Relaxed structures from a DFT study of Cu at the coincidence interface of Rh(111) with Si-terminated 3C-SiC(111)

They can include metastable forms and reference structures, such as a clean host or a free molecule. Learned potentials proposed many of the starting structures, and made any amorphous part.

A slab (C36CuRh84Si36, net moment 2.4 μB), relaxed in r2SCAN with the first 30 atoms held:
157
Lattice="8.0618 4.6545 0 -8.0618 4.6545 0 0 0 36.14" pbc="T T F"
Si -5.377 3.107 14.035
Si -0.003 3.106 14.035
Si 5.372 3.107 14.035
Si -2.696 4.651 14.035
Si 2.679 4.651 14.035
Si 8.054 4.651 14.035
Si -5.374 6.2 14.035
Si 0 6.201 14.035
Si 5.375 6.201 14.035
C -4.483 4.653 14.525
C 0.892 4.653 14.525
C 6.267 4.653 14.525
C 0.892 1.55 14.658
C -1.795 3.102 14.677
C 3.579 3.101 14.677
C -1.795 6.204 14.658
C 3.579 6.204 14.658
C 0.892 7.756 14.677
Rh -3.145 2.312 16.517
Rh -0.436 2.327 16.517
Rh 2.23 2.311 16.517
Rh -7.179 4.664 16.517
Rh -1.804 4.665 16.517
Rh 3.57 4.665 16.517
Rh -3.123 6.982 16.517
Rh -0.457 6.966 16.517
Rh 2.251 6.982 16.517
Rh -4.483 4.653 16.585
Rh 0.892 4.653 16.585
Rh 6.267 4.653 16.585
Cu -3.59 6.215 4.765
Si -5.373 3.111 6.53
Si 0.001 3.11 6.474
Si 2.69 4.643 6.529
Si -2.725 4.713 6.461
Si -5.309 6.209 6.462
Si -0.016 6.206 6.531
Si 5.36 6.206 6.473
Si -2.729 7.697 6.462
Si 0.001 9.3 6.475
C 0.917 1.55 7.031
C -1.808 3.124 7.033
C 6.254 4.631 7.027
C -4.489 4.644 7.148
C 0.892 4.654 7.089
C 3.579 6.205 7.094
C 0.892 7.756 7.096
C 3.572 3.114 7.157
C -1.784 6.205 7.153
Si 0.902 1.549 8.967
Si -1.8 3.11 8.97
Si 3.578 3.104 9.029
Si 6.262 4.644 8.963
Si -4.483 4.651 9.022
Si 0.891 4.651 9.001
Si -1.793 6.205 9.027
Si 3.582 6.205 9.005
Si 0.891 7.758 9.005
C -0.901 1.548 9.566
C -3.583 3.101 9.614
C 1.781 3.1 9.615
C -0.897 4.647 9.614
C -6.276 4.657 9.614
C 4.484 4.656 9.615
C -3.588 6.202 9.634
C 1.787 6.201 9.611
C -0.902 7.764 9.614
Si -0.9 1.547 11.493
Si -3.584 3.102 11.514
Si 1.782 3.101 11.514
Si -0.897 4.648 11.514
Si -6.275 4.656 11.513
Si 4.482 4.655 11.514
Si -3.588 6.202 11.523
Si 1.787 6.202 11.513
Si -0.902 7.763 11.514
C -2.691 1.56 12.12
C 2.677 1.56 12.126
C -0.012 3.088 12.12
C -8.056 4.655 12.12
C -2.679 4.65 12.126
C 2.695 4.651 12.12
C -0.01 6.215 12.12
C -2.697 7.748 12.126
C 2.678 7.748 12.12
Rh 0.884 1.546 18.671
Rh -1.806 1.559 18.737
Rh -5.843 3.864 18.735
Rh -3.133 3.869 18.736
Rh -0.468 3.864 18.735
Rh 2.241 3.869 18.736
Rh 4.906 3.864 18.735
Rh -4.494 6.214 18.737
Rh -1.803 6.2 18.67
Rh 0.881 6.214 18.737
Rh 3.571 6.2 18.67
Rh -0.446 8.523 18.737
Rh -0.465 0.767 20.903
Rh -4.497 3.092 20.904
Rh -1.809 3.094 20.933
Rh 0.878 3.092 20.904
Rh 3.566 3.094 20.933
Rh -5.842 5.421 20.904
Rh -3.152 5.422 20.903
Rh -0.468 5.421 20.904
Rh 2.222 5.421 20.903
Rh 4.907 5.421 20.904
Rh -1.81 7.746 20.904
Rh 0.878 7.748 20.933
Rh -3.16 2.316 23.107
Rh -0.47 2.313 23.108
Rh 2.214 2.316 23.107
Rh -7.187 4.644 23.108
Rh -4.502 4.642 23.11
Rh -1.813 4.644 23.108
Rh 0.873 4.642 23.11
Rh 3.562 4.644 23.108
Rh 6.247 4.642 23.11
Rh -3.157 6.967 23.107
Rh -0.473 6.97 23.107
Rh 2.217 6.967 23.108
Rh -1.819 1.536 25.315
Rh 0.868 1.537 25.309
Rh -5.85 3.865 25.315
Rh -3.164 3.864 25.315
Rh -0.475 3.864 25.315
Rh 2.211 3.864 25.315
Rh 4.899 3.864 25.315
Rh -4.506 6.19 25.315
Rh -1.819 6.191 25.309
Rh 0.868 6.19 25.315
Rh 3.556 6.191 25.309
Rh -0.477 8.518 25.315
Rh -0.476 0.76 27.492
Rh -4.508 3.087 27.492
Rh -1.821 3.087 27.493
Rh 0.866 3.087 27.492
Rh 3.554 3.087 27.493
Rh -5.852 5.415 27.492
Rh -3.163 5.415 27.492
Rh -0.477 5.415 27.492
Rh 2.211 5.415 27.492
Rh 4.897 5.415 27.492
Rh -1.821 7.741 27.492
Rh 0.867 7.742 27.493
Rh -3.169 2.308 29.645
Rh -0.479 2.309 29.645
Rh 2.205 2.308 29.645
Rh -7.199 4.638 29.645
Rh -4.511 4.637 29.645
Rh -1.825 4.638 29.645
Rh 0.863 4.637 29.645
Rh 3.55 4.638 29.645
Rh 6.238 4.637 29.645
Rh -3.167 6.963 29.645
Rh -0.482 6.963 29.645
Rh 2.208 6.963 29.645

A slab (C36CuRh84Si36, net moment 2.4 μB), relaxed in r2SCAN with the first 30 atoms held:
157
Lattice="8.0618 4.6545 0 -8.0618 4.6545 0 0 0 36.14" pbc="T T F"
Si -5.377 3.107 14.035
Si -0.003 3.106 14.035
Si 5.372 3.107 14.035
Si -2.696 4.651 14.035
Si 2.679 4.651 14.035
Si 8.054 4.651 14.035
Si -5.374 6.2 14.035
Si 0 6.201 14.035
Si 5.375 6.201 14.035
C -4.483 4.653 14.525
C 0.892 4.653 14.525
C 6.267 4.653 14.525
C 0.892 1.55 14.658
C -1.795 3.102 14.677
C 3.579 3.101 14.677
C -1.795 6.204 14.658
C 3.579 6.204 14.658
C 0.892 7.756 14.677
Rh -3.145 2.312 16.517
Rh -0.436 2.327 16.517
Rh 2.23 2.311 16.517
Rh -7.179 4.664 16.517
Rh -1.804 4.665 16.517
Rh 3.57 4.665 16.517
Rh -3.123 6.982 16.517
Rh -0.457 6.966 16.517
Rh 2.251 6.982 16.517
Rh -4.483 4.653 16.585
Rh 0.892 4.653 16.585
Rh 6.267 4.653 16.585
Cu 0.89 1.548 4.794
Si 0.037 0.068 6.486
Si 2.598 1.548 6.484
Si 0.036 3.027 6.485
Si 5.371 3.1 6.488
Si -2.691 4.652 6.504
Si 2.682 4.65 6.483
Si -0.005 6.205 6.488
Si 5.373 6.203 6.48
Si 2.679 7.756 6.479
C -1.78 3.097 7.061
C 3.567 3.089 7.062
C 0.886 4.637 7.058
C -4.494 4.665 7.056
C 6.281 4.656 7.06
C -1.795 6.204 7.083
C 3.579 6.204 7.073
C 0.887 7.77 7.064
C 0.89 1.548 7.293
Si -1.788 3.098 8.987
Si 3.572 3.098 8.987
Si 0.892 4.645 8.982
Si -4.489 4.657 8.982
Si 6.272 4.657 8.984
Si -1.795 6.205 8.992
Si 3.579 6.205 8.984
Si 0.892 7.763 8.989
Si 0.892 1.549 9.101
C -0.916 1.547 9.641
C -3.587 3.106 9.59
C 1.793 3.117 9.64
C -6.263 4.64 9.641
C -0.896 4.652 9.6
C 4.478 4.652 9.591
C -3.59 6.202 9.6
C 1.785 6.202 9.591
C -0.9 7.76 9.601
Si -0.911 1.547 11.527
Si -3.588 3.104 11.503
Si 1.791 3.113 11.526
Si -6.266 4.644 11.526
Si -0.896 4.652 11.507
Si 4.478 4.653 11.504
Si -3.589 6.202 11.507
Si 1.787 6.202 11.504
Si -0.9 7.759 11.507
C -2.703 1.56 12.125
C 2.68 1.56 12.125
C -0.011 3.093 12.125
C -8.055 4.651 12.126
C -2.68 4.652 12.116
C 2.698 4.658 12.125
C -0.008 6.214 12.116
C -2.697 7.747 12.116
C 2.681 7.74 12.125
Rh 0.888 1.548 18.67
Rh -1.802 1.561 18.736
Rh -5.839 3.866 18.735
Rh -3.129 3.871 18.736
Rh -0.464 3.866 18.735
Rh 2.246 3.871 18.736
Rh 4.91 3.866 18.735
Rh -4.489 6.216 18.736
Rh -1.799 6.202 18.67
Rh 0.885 6.216 18.736
Rh 3.576 6.202 18.67
Rh -0.442 8.525 18.736
Rh -0.457 0.771 20.903
Rh -4.489 3.096 20.903
Rh -1.801 3.098 20.933
Rh 0.886 3.096 20.903
Rh 3.573 3.098 20.933
Rh -5.834 5.425 20.903
Rh -3.144 5.426 20.903
Rh -0.46 5.425 20.904
Rh 2.23 5.426 20.903
Rh 4.915 5.425 20.904
Rh -1.802 7.75 20.903
Rh 0.886 7.752 20.933
Rh -3.149 2.321 23.107
Rh -0.459 2.319 23.107
Rh 2.225 2.321 23.107
Rh -7.176 4.65 23.107
Rh -4.491 4.648 23.11
Rh -1.802 4.649 23.107
Rh 0.884 4.648 23.11
Rh 3.573 4.649 23.107
Rh 6.258 4.648 23.11
Rh -3.146 6.973 23.107
Rh -0.462 6.976 23.107
Rh 2.228 6.973 23.107
Rh -1.805 1.543 25.314
Rh 0.882 1.544 25.309
Rh -5.836 3.872 25.314
Rh -3.15 3.871 25.314
Rh -0.462 3.872 25.314
Rh 2.224 3.871 25.314
Rh 4.913 3.872 25.314
Rh -4.493 6.197 25.314
Rh -1.805 6.198 25.309
Rh 0.882 6.197 25.314
Rh 3.569 6.198 25.309
Rh -0.463 8.525 25.314
Rh -0.461 0.768 27.491
Rh -4.493 3.095 27.492
Rh -1.806 3.095 27.493
Rh 0.881 3.095 27.492
Rh 3.569 3.095 27.493
Rh -5.837 5.423 27.492
Rh -3.148 5.423 27.491
Rh -0.462 5.423 27.492
Rh 2.227 5.423 27.491
Rh 4.912 5.423 27.492
Rh -1.806 7.749 27.492
Rh 0.882 7.75 27.493
Rh -3.153 2.317 29.645
Rh -0.464 2.317 29.645
Rh 2.221 2.317 29.645
Rh -7.184 4.646 29.645
Rh -4.496 4.645 29.645
Rh -1.809 4.646 29.645
Rh 0.879 4.645 29.645
Rh 3.565 4.646 29.645
Rh 6.253 4.645 29.645
Rh -3.151 6.972 29.645
Rh -0.466 6.971 29.645
Rh 2.224 6.972 29.645

A slab (C36CuRh83Si36, net moment 4.6 μB), relaxed in r2SCAN with the first 30 atoms held:
156
Lattice="8.0618 4.6545 0 -8.0618 4.6545 0 0 0 36.14" pbc="T T F"
Si -5.377 3.107 14.035
Si -0.003 3.106 14.035
Si 5.372 3.107 14.035
Si -2.696 4.651 14.035
Si 2.679 4.651 14.035
Si 8.054 4.651 14.035
Si -5.374 6.2 14.035
Si 0 6.201 14.035
Si 5.375 6.201 14.035
C -4.483 4.653 14.525
C 0.892 4.653 14.525
C 6.267 4.653 14.525
C 0.892 1.55 14.658
C -1.795 3.102 14.677
C 3.579 3.101 14.677
C -1.795 6.204 14.658
C 3.579 6.204 14.658
C 0.892 7.756 14.677
Rh -3.145 2.312 16.517
Rh -0.436 2.327 16.517
Rh 2.23 2.311 16.517
Rh -7.179 4.664 16.517
Rh -1.804 4.665 16.517
Rh 3.57 4.665 16.517
Rh -3.123 6.982 16.517
Rh -0.457 6.966 16.517
Rh 2.251 6.982 16.517
Rh -4.483 4.653 16.585
Rh 0.892 4.653 16.585
Rh 6.267 4.653 16.585
Si 2.683 1.55 6.496
Si -0.004 3.1 6.496
Si 5.37 3.1 6.496
Si -2.69 4.652 6.496
Si 2.685 4.652 6.496
Si 8.059 4.652 6.496
Si -0.004 6.205 6.496
Si 5.371 6.205 6.496
Si 2.683 7.755 6.496
C 0.892 1.55 7.093
C -1.795 3.101 7.094
C 3.579 3.101 7.094
C -4.482 4.653 7.089
C 0.892 4.653 7.089
C 6.267 4.653 7.089
C -1.795 6.204 7.093
C 3.579 6.204 7.093
C 0.892 7.755 7.094
Si 0.892 1.55 9.001
Si -1.795 3.101 9.002
Si 3.579 3.101 9.002
Si -4.482 4.653 8.996
Si 0.892 4.653 8.996
Si 6.267 4.653 8.996
Si -1.795 6.204 9.001
Si 3.579 6.204 9.001
Si 0.892 7.755 9.002
C -0.901 1.547 9.61
C -3.588 3.103 9.61
C 1.786 3.103 9.61
C -6.271 4.653 9.61
C -0.896 4.653 9.61
C 4.478 4.653 9.61
C -3.588 6.201 9.61
C 1.787 6.201 9.61
C -0.901 7.758 9.61
Si -0.9 1.547 11.513
Si -3.588 3.103 11.512
Si 1.786 3.103 11.513
Si -6.271 4.653 11.512
Si -0.897 4.653 11.513
Si 4.478 4.653 11.513
Si -3.588 6.202 11.513
Si 1.787 6.202 11.513
Si -0.901 7.758 11.513
C -2.696 1.56 12.121
C 2.679 1.56 12.121
C -0.01 3.092 12.121
C -8.054 4.652 12.121
C -2.68 4.652 12.121
C 2.695 4.652 12.121
C -0.008 6.214 12.121
C -2.697 7.746 12.121
C 2.677 7.746 12.121
Rh 0.89 1.548 18.671
Rh -1.801 1.562 18.737
Rh -5.837 3.867 18.736
Rh -3.127 3.872 18.737
Rh -0.462 3.867 18.734
Rh 2.247 3.872 18.735
Rh 4.912 3.867 18.736
Rh -4.488 6.217 18.737
Rh -1.797 6.203 18.671
Rh 0.887 6.216 18.735
Rh 3.577 6.203 18.671
Rh -0.44 8.526 18.737
Rh -0.454 0.773 20.903
Rh -4.485 3.097 20.903
Rh -1.799 3.099 20.934
Rh 0.889 3.098 20.903
Rh 3.577 3.099 20.934
Rh -5.832 5.427 20.904
Rh -3.141 5.427 20.903
Rh -0.456 5.427 20.903
Rh 2.233 5.427 20.902
Rh 4.918 5.427 20.904
Rh -1.799 7.752 20.904
Rh 0.889 7.755 20.934
Rh -3.148 2.322 23.112
Rh -0.456 2.321 23.105
Rh 2.231 2.324 23.105
Rh -7.172 4.656 23.113
Rh -4.486 4.65 23.108
Rh -1.797 4.651 23.105
Rh 0.888 4.65 23.113
Rh 3.577 4.651 23.105
Rh 6.263 4.651 23.108
Rh -3.139 6.974 23.113
Rh -0.456 6.979 23.105
Rh 2.232 6.976 23.105
Rh -1.797 1.545 25.316
Rh 0.887 1.543 25.302
Rh -5.828 3.872 25.315
Rh -3.144 3.877 25.316
Rh -0.456 3.874 25.313
Rh 2.231 3.874 25.314
Rh 4.917 3.878 25.315
Rh -4.49 6.2 25.316
Rh -1.803 6.203 25.302
Rh 0.887 6.201 25.314
Rh 3.578 6.203 25.302
Rh -0.46 8.526 25.316
Rh -0.45 0.772 27.491
Rh -4.486 3.093 27.491
Rh -1.796 3.101 27.492
Rh 0.887 3.112 27.492
Rh 3.57 3.101 27.493
Rh -5.836 5.426 27.491
Rh -3.139 5.43 27.491
Rh -0.445 5.419 27.491
Rh 2.22 5.419 27.491
Rh 4.915 5.43 27.491
Rh -1.803 7.748 27.491
Rh 0.888 7.748 27.493
Rh -3.149 2.319 29.644
Rh -0.458 2.327 29.638
Rh 2.228 2.323 29.637
Rh -4.489 4.649 29.646
Rh -1.797 4.646 29.638
Rh 3.566 4.648 29.638
Rh 6.26 4.649 29.646
Rh -7.178 4.651 29.645
Rh -3.144 6.974 29.645
Rh -0.457 6.973 29.637
Rh 2.226 6.971 29.638
Cu 0.885 4.649 29.683

A slab (C36CuRh83Si36, net moment 8.6 μB), relaxed in r2SCAN with the first 30 atoms held:
156
Lattice="8.0618 4.6545 0 -8.0618 4.6545 0 0 0 36.14" pbc="T T F"
Si -5.377 3.107 14.035
Si -0.003 3.106 14.035
Si 5.372 3.107 14.035
Si -2.696 4.651 14.035
Si 2.679 4.651 14.035
Si 8.054 4.651 14.035
Si -5.374 6.2 14.035
Si 0 6.201 14.035
Si 5.375 6.201 14.035
C -4.483 4.653 14.525
C 0.892 4.653 14.525
C 6.267 4.653 14.525
C 0.892 1.55 14.658
C -1.795 3.102 14.677
C 3.579 3.101 14.677
C -1.795 6.204 14.658
C 3.579 6.204 14.658
C 0.892 7.756 14.677
Rh -3.145 2.312 16.517
Rh -0.436 2.327 16.517
Rh 2.23 2.311 16.517
Rh -7.179 4.664 16.517
Rh -1.804 4.665 16.517
Rh 3.57 4.665 16.517
Rh -3.123 6.982 16.517
Rh -0.457 6.966 16.517
Rh 2.251 6.982 16.517
Rh -4.483 4.653 16.585
Rh 0.892 4.653 16.585
Rh 6.267 4.653 16.585
Si 2.683 1.55 6.496
Si -0.004 3.1 6.496
Si 5.37 3.1 6.496
Si -2.69 4.652 6.496
Si 2.685 4.652 6.496
Si 8.059 4.652 6.496
Si -0.004 6.205 6.496
Si 5.371 6.205 6.496
Si 2.683 7.755 6.496
C 0.892 1.549 7.093
C -1.795 3.101 7.094
C 3.579 3.101 7.094
C -4.482 4.652 7.089
C 0.892 4.652 7.089
C 6.267 4.653 7.089
C -1.795 6.204 7.093
C 3.579 6.204 7.093
C 0.892 7.755 7.094
Si 0.892 1.549 9.001
Si -1.795 3.101 9.002
Si 3.579 3.101 9.002
Si -4.482 4.653 8.996
Si 0.892 4.652 8.996
Si 6.267 4.653 8.996
Si -1.795 6.204 9.001
Si 3.579 6.204 9.001
Si 0.892 7.755 9.002
C -0.9 1.547 9.61
C -3.588 3.103 9.61
C 1.786 3.103 9.61
C -6.271 4.653 9.61
C -0.896 4.653 9.61
C 4.478 4.653 9.61
C -3.588 6.201 9.61
C 1.787 6.201 9.61
C -0.901 7.758 9.61
Si -0.9 1.547 11.513
Si -3.588 3.103 11.512
Si 1.786 3.103 11.513
Si -6.271 4.653 11.513
Si -0.897 4.653 11.513
Si 4.478 4.653 11.513
Si -3.588 6.202 11.513
Si 1.787 6.202 11.513
Si -0.901 7.758 11.513
C -2.696 1.56 12.121
C 2.679 1.56 12.121
C -0.01 3.092 12.121
C -8.054 4.652 12.121
C -2.68 4.651 12.121
C 2.695 4.652 12.121
C -0.008 6.214 12.121
C -2.697 7.746 12.121
C 2.677 7.746 12.121
Rh 0.89 1.549 18.67
Rh -1.801 1.563 18.737
Rh -5.837 3.867 18.736
Rh -3.126 3.872 18.736
Rh -0.463 3.867 18.736
Rh 2.247 3.872 18.735
Rh 4.912 3.867 18.735
Rh -4.488 6.217 18.736
Rh -1.798 6.203 18.671
Rh 0.887 6.217 18.736
Rh 3.577 6.203 18.67
Rh -0.44 8.526 18.736
Rh -0.455 0.772 20.899
Rh -4.484 3.098 20.9
Rh -1.794 3.098 20.94
Rh 0.889 3.099 20.9
Rh 3.576 3.101 20.929
Rh -5.831 5.427 20.903
Rh -3.14 5.426 20.899
Rh -0.457 5.427 20.903
Rh 2.233 5.432 20.909
Rh 4.917 5.427 20.903
Rh -1.802 7.75 20.91
Rh 0.888 7.754 20.929
Rh -3.149 2.325 23.105
Rh -0.455 2.32 23.109
Rh 2.229 2.322 23.104
Rh 0.886 4.648 23.108
Rh 3.577 4.649 23.105
Rh -7.171 4.654 23.105
Rh -4.489 4.652 23.107
Rh -1.8 4.655 23.106
Rh 6.264 4.653 23.108
Rh -3.144 6.976 23.107
Rh -0.455 6.98 23.105
Rh 2.231 6.977 23.108
Rh -1.803 1.549 25.316
Rh 0.884 1.549 25.303
Rh -5.832 3.871 25.306
Rh -3.153 3.879 25.316
Rh -0.461 3.876 25.315
Rh 2.228 3.867 25.317
Rh 4.919 3.876 25.315
Rh -4.485 6.203 25.305
Rh -1.799 6.204 25.31
Rh 0.887 6.198 25.315
Rh 3.573 6.199 25.31
Rh -0.453 8.532 25.317
Cu -5.831 5.427 27.448
Rh -0.439 0.774 27.487
Rh -4.499 3.112 27.489
Rh -1.805 3.101 27.488
Rh 0.892 3.084 27.489
Rh 3.566 3.084 27.489
Rh -3.16 5.429 27.486
Rh -0.458 5.427 27.489
Rh 2.231 5.423 27.487
Rh 4.917 5.428 27.489
Rh -1.798 7.755 27.489
Rh 0.895 7.768 27.489
Rh -3.15 2.323 29.636
Rh -0.459 2.322 29.629
Rh 2.227 2.306 29.611
Rh 0.885 4.647 29.636
Rh 3.569 4.647 29.636
Rh -7.167 4.658 29.611
Rh -4.504 4.659 29.609
Rh -1.808 4.652 29.635
Rh 6.263 4.651 29.636
Rh -3.145 6.977 29.629
Rh -0.458 6.978 29.637
Rh 2.229 6.976 29.629

A slab (C36CuRh83Si36, net moment 1.5 μB), relaxed in r2SCAN with the first 30 atoms held:
156
Lattice="8.0618 4.6545 0 -8.0618 4.6545 0 0 0 36.14" pbc="T T F"
Si -5.377 3.107 14.035
Si -0.003 3.106 14.035
Si 5.372 3.107 14.035
Si -2.696 4.651 14.035
Si 2.679 4.651 14.035
Si 8.054 4.651 14.035
Si -5.374 6.2 14.035
Si 0 6.201 14.035
Si 5.375 6.201 14.035
C -4.483 4.653 14.525
C 0.892 4.653 14.525
C 6.267 4.653 14.525
C 0.892 1.55 14.658
C -1.795 3.102 14.677
C 3.579 3.101 14.677
C -1.795 6.204 14.658
C 3.579 6.204 14.658
C 0.892 7.756 14.677
Rh -3.145 2.312 16.517
Rh -0.436 2.327 16.517
Rh 2.23 2.311 16.517
Rh -7.179 4.664 16.517
Rh -1.804 4.665 16.517
Rh 3.57 4.665 16.517
Rh -3.123 6.982 16.517
Rh -0.457 6.966 16.517
Rh 2.251 6.982 16.517
Rh -4.483 4.653 16.585
Rh 0.892 4.653 16.585
Rh 6.267 4.653 16.585
Cu 0.898 4.654 4.792
Si 2.684 1.555 6.48
Si 5.371 3.102 6.489
Si 0.041 3.174 6.483
Si -2.686 4.653 6.483
Si 2.604 4.653 6.484
Si 0.041 6.133 6.484
Si 5.371 6.204 6.489
Si 2.684 7.752 6.48
Si -0.001 9.307 6.502
C 0.888 1.566 7.06
C -1.778 3.105 7.062
C 3.57 3.113 7.064
C -4.482 4.653 7.069
C 6.267 4.653 7.079
C -1.778 6.201 7.061
C 3.57 6.193 7.064
C 0.888 7.74 7.061
C 0.895 4.653 7.289
Si 0.892 1.558 8.986
Si -1.788 3.106 8.987
Si 3.573 3.105 8.989
Si -4.482 4.653 8.98
Si 6.266 4.653 8.988
Si -1.788 6.2 8.986
Si 3.573 6.201 8.988
Si 0.892 7.748 8.986
Si 0.893 4.653 9.096
C -0.9 1.549 9.6
C -3.587 3.102 9.591
C 1.794 3.09 9.641
C -6.273 4.653 9.59
C -0.911 4.653 9.639
C 4.476 4.653 9.601
C -3.587 6.203 9.591
C 1.795 6.215 9.641
C -0.901 7.757 9.6
Si -0.9 1.549 11.507
Si -3.588 3.104 11.504
Si 1.792 3.094 11.526
Si -6.271 4.653 11.503
Si -0.907 4.653 11.526
Si 4.476 4.653 11.507
Si -3.588 6.202 11.504
Si 1.792 6.211 11.526
Si -0.9 7.757 11.507
C -2.696 1.56 12.116
C 2.683 1.554 12.125
C -0.011 3.091 12.125
C -8.054 4.652 12.116
C -2.687 4.652 12.125
C 2.696 4.652 12.126
C -0.009 6.216 12.125
C -2.697 7.746 12.116
C 2.681 7.753 12.125
Rh 0.889 1.548 18.67
Rh -1.802 1.562 18.737
Rh -5.838 3.866 18.737
Rh -3.128 3.871 18.737
Rh -0.463 3.867 18.734
Rh 2.246 3.872 18.735
Rh 4.911 3.866 18.736
Rh -4.489 6.216 18.737
Rh -1.799 6.203 18.67
Rh 0.886 6.216 18.735
Rh 3.576 6.203 18.67
Rh -0.441 8.526 18.737
Rh -0.456 0.772 20.903
Rh -4.488 3.096 20.903
Rh -1.802 3.097 20.934
Rh 0.887 3.097 20.901
Rh 3.577 3.097 20.934
Rh -5.834 5.426 20.904
Rh -3.143 5.426 20.903
Rh -0.458 5.426 20.901
Rh 2.231 5.426 20.9
Rh 4.916 5.426 20.904
Rh -1.8 7.751 20.904
Rh 0.887 7.756 20.934
Rh -3.152 2.32 23.113
Rh -0.458 2.322 23.104
Rh 2.226 2.324 23.103
Rh -4.489 4.649 23.107
Rh -1.798 4.649 23.104
Rh 0.885 4.649 23.114
Rh 3.572 4.65 23.104
Rh 6.26 4.649 23.107
Rh -7.175 4.655 23.114
Rh -3.141 6.972 23.114
Rh -0.459 6.975 23.104
Rh 2.228 6.973 23.104
Rh -1.8 1.543 25.315
Rh 0.883 1.543 25.3
Rh -5.832 3.87 25.314
Rh -3.147 3.876 25.315
Rh -0.457 3.875 25.315
Rh 2.224 3.874 25.315
Rh 4.913 3.877 25.314
Rh -4.495 6.198 25.315
Rh -1.806 6.201 25.3
Rh 0.884 6.196 25.315
Rh 3.573 6.201 25.3
Rh -0.463 8.524 25.315
Rh -0.451 0.769 27.484
Rh -4.488 3.089 27.484
Rh -1.792 3.103 27.486
Rh 0.882 3.13 27.523
Rh 3.558 3.103 27.486
Rh -5.843 5.423 27.484
Rh -3.143 5.431 27.484
Rh -0.431 5.407 27.523
Rh 2.198 5.407 27.522
Rh 4.91 5.431 27.484
Rh -1.81 7.744 27.484
Rh 0.883 7.737 27.486
Rh -3.149 2.319 29.638
Rh -0.462 2.314 29.615
Rh 2.225 2.311 29.615
Rh -7.182 4.647 29.639
Rh -4.493 4.647 29.644
Rh -1.811 4.65 29.615
Rh 6.256 4.647 29.644
Rh 3.574 4.653 29.615
Rh -3.15 6.974 29.639
Rh -0.47 6.978 29.615
Rh 2.233 6.977 29.615
